Relaxed crystal structures

MgCoF6 (C2/m), relaxed in r2SCAN+U:
{"group": "C2/m", "cell": {"a": 8.722, "b": 5.28, "c": 5.047, "beta": 124.74}, "sites": [["Mg", "2a", 0, 0, 0], ["Co", "2d", 0, 0.5, 0.5], ["F", "4i", 0.2661, 0, 0.388], ["F", "8j", 0.0601, 0.2633, 0.7959]]}

CaCoF6 (P-1), relaxed in r2SCAN+U:
{"group": "P-1", "cell": {"a": 4.999, "b": 5.093, "c": 5.503, "alpha": 90.33, "beta": 116.81, "gamma": 119}, "sites": [["Ca", "1a", 0, 0, 0], ["Co", "1g", 0, 0.5, 0.5], ["F", "2i", 0.1464, 0.4379, 0.2768], ["F", "2i", 0.1541, 0.289, 0.7186], ["F", "2i", 0.4236, 0.8579, 0.7211]]}

BaF2 (Fm-3m), relaxed in r2SCAN+U:
{"group": "Fm-3m", "cell": {"a": 6.195}, "sites": [["Ba", "4a", 0, 0, 0], ["F", "8c", 0.25, 0.25, 0.25]]}

RaF2 (Fm-3m), relaxed in r2SCAN+U:
{"group": "Fm-3m", "cell": {"a": 6.392}, "sites": [["Ra", "4a", 0, 0, 0], ["F", "8c", 0.25, 0.25, 0.25]]}

MgCoF6 (R-3m), no spin, relaxed in r2SCAN+U:
{"group": "R-3m", "cell": {"a": 6.532, "c": 6.576}, "sites": [["Mg", "3a", 0, 0, 0], ["Co", "3b", 0, 0, 0.5], ["F", "18h", 0.1251, 0.8749, 0.6647]]}

MgCoF6 (C2/m), no spin, relaxed in r2SCAN+U:
{"group": "C2/m", "cell": {"a": 8.656, "b": 5.292, "c": 5.019, "beta": 124.62}, "sites": [["Mg", "2a", 0, 0, 0], ["Co", "2d", 0, 0.5, 0.5], ["F", "4i", 0.2638, 0, 0.3904], ["F", "8j", 0.0607, 0.2622, 0.7959]]}
